Relaxed structures from a DFT study of Hf(NH)F adsorbed on Hf/N-terminated HfN(100)

They can include metastable forms and reference structures, such as a clean host or a free molecule. Learned potentials proposed many of the starting structures, and made any amorphous part.

A slab (FHHf41N41), relaxed in rev-vdW-DF2 with the first 40 atoms held:
84
Lattice="10.1277 0 0 0 10.1277 0 0 0 25" pbc="T T F"
N 0.01 0 6
Hf 5.074 0 6
N 3.048 1.013 6
Hf 8.112 1.013 6
Hf 1.023 2.026 6
N 6.087 2.026 6
Hf 4.061 3.038 6
N 9.125 3.038 6
N 2.035 4.051 6
Hf 7.099 4.051 6
Hf 0.01 5.064 6
N 5.074 5.064 6
Hf 3.048 6.077 6
N 8.112 6.077 6
N 1.023 7.089 6
Hf 6.087 7.089 6
N 4.061 8.102 6
Hf 9.125 8.102 6
Hf 2.035 9.115 6
N 7.099 9.115 6
Hf 0.01 0 8.265
N 5.074 0 8.265
Hf 3.048 1.013 8.265
N 8.112 1.013 8.265
N 1.023 2.026 8.265
Hf 6.087 2.026 8.265
N 4.061 3.038 8.265
Hf 9.125 3.038 8.265
Hf 2.035 4.051 8.265
N 7.099 4.051 8.265
N 0.01 5.064 8.265
Hf 5.074 5.064 8.265
N 3.048 6.077 8.265
Hf 8.112 6.077 8.265
Hf 1.023 7.089 8.265
N 6.087 7.089 8.265
Hf 4.061 8.102 8.265
N 9.125 8.102 8.265
N 2.035 9.115 8.265
Hf 7.099 9.115 8.265
Hf 5.065 0.028 10.525
Hf 8.098 1.023 10.527
Hf 1.052 2.041 10.519
Hf 7.073 4.045 10.525
Hf 0.031 5.051 10.525
Hf 3.052 6.045 10.521
Hf 6.076 7.076 10.527
Hf 9.124 8.101 10.509
Hf 2.046 9.128 10.525
N 0.009 0.007 10.556
N 3.05 1.018 10.558
N 6.082 2.03 10.565
Hf 4.053 3.044 10.621
N 9.126 3.039 10.552
N 2.035 4.051 10.584
N 5.07 5.061 10.558
N 8.116 6.072 10.555
N 1.026 7.091 10.559
N 4.061 8.1 10.56
N 7.096 9.112 10.551
Hf 9.117 3.035 12.694
Hf 8.13 6.081 12.701
Hf 1.022 7.113 12.703
Hf 4.062 8.108 12.701
Hf 7.098 9.1 12.698
Hf 10.114 10.124 12.699
Hf 3.006 0.936 12.79
N 8.133 1.001 12.847
N 0.996 2.01 12.769
Hf 6.164 1.985 12.808
N 4.06 3.039 12.84
N 7.117 4.063 12.804
Hf 5.114 5.143 12.791
N 3.041 6.107 12.772
N 9.123 8.101 12.841
N 5.082 10.112 12.806
Hf 1.959 4.091 12.945
N 10.12 5.076 12.852
N 6.094 7.107 12.863
N 2.023 9.101 12.861
Hf 4.072 3.033 14.891
F 5.962 2.087 15.016
N 2.305 3.914 15.067
H 1.587 4.267 15.703

A slab (FHHf41N41), relaxed in rev-vdW-DF2 with the first 40 atoms held:
84
Lattice="10.1277 0 0 0 10.1277 0 0 0 25" pbc="T T F"
N 0.01 0 6
Hf 5.074 0 6
N 3.048 1.013 6
Hf 8.112 1.013 6
Hf 1.023 2.026 6
N 6.087 2.026 6
Hf 4.061 3.038 6
N 9.125 3.038 6
N 2.035 4.051 6
Hf 7.099 4.051 6
Hf 0.01 5.064 6
N 5.074 5.064 6
Hf 3.048 6.077 6
N 8.112 6.077 6
N 1.023 7.089 6
Hf 6.087 7.089 6
N 4.061 8.102 6
Hf 9.125 8.102 6
Hf 2.035 9.115 6
N 7.099 9.115 6
Hf 0.01 0 8.265
N 5.074 0 8.265
Hf 3.048 1.013 8.265
N 8.112 1.013 8.265
N 1.023 2.026 8.265
Hf 6.087 2.026 8.265
N 4.061 3.038 8.265
Hf 9.125 3.038 8.265
Hf 2.035 4.051 8.265
N 7.099 4.051 8.265
N 0.01 5.064 8.265
Hf 5.074 5.064 8.265
N 3.048 6.077 8.265
Hf 8.112 6.077 8.265
Hf 1.023 7.089 8.265
N 6.087 7.089 8.265
Hf 4.061 8.102 8.265
N 9.125 8.102 8.265
N 2.035 9.115 8.265
Hf 7.099 9.115 8.265
Hf 8.128 1.008 10.521
Hf 1.024 2.006 10.517
Hf 4.058 3.034 10.523
Hf 7.097 4.054 10.517
Hf 0.022 5.091 10.521
Hf 3.036 6.108 10.519
Hf 6.076 7.099 10.525
Hf 9.159 8.109 10.519
Hf 5.058 10.118 10.519
N 3.042 1.001 10.574
N 6.09 2.021 10.551
N 9.13 3.048 10.555
N 2.035 4.056 10.557
N 5.065 5.069 10.56
N 8.113 6.084 10.56
N 1.021 7.083 10.569
N 4.056 8.103 10.575
Hf 2.026 9.098 10.628
N 7.108 9.117 10.562
N 0.012 10.123 10.574
Hf 6.097 2.031 12.701
Hf 9.117 3.057 12.7
Hf 2.039 4.045 12.697
Hf 5.08 5.051 12.705
Hf 8.095 6.077 12.702
Hf 7.105 9.124 12.705
N 5.107 0.017 12.801
Hf 10.107 0.059 12.809
Hf 3.074 1.056 12.758
N 1.012 2.064 12.799
N 7.102 4.056 12.849
N 0.002 5.051 12.825
N 3.067 6.051 12.765
Hf 4.126 8.106 12.81
N 9.097 8.1 12.767
N 2.028 9.096 12.847
N 8.107 1.024 12.856
N 4.065 3.051 12.856
N 6.1 7.092 12.856
Hf 1.002 7.05 12.955
N 1.143 7.325 15.023
Hf 2.037 9.107 15.047
H 0.86 6.752 15.822
F 2.495 9.982 16.716
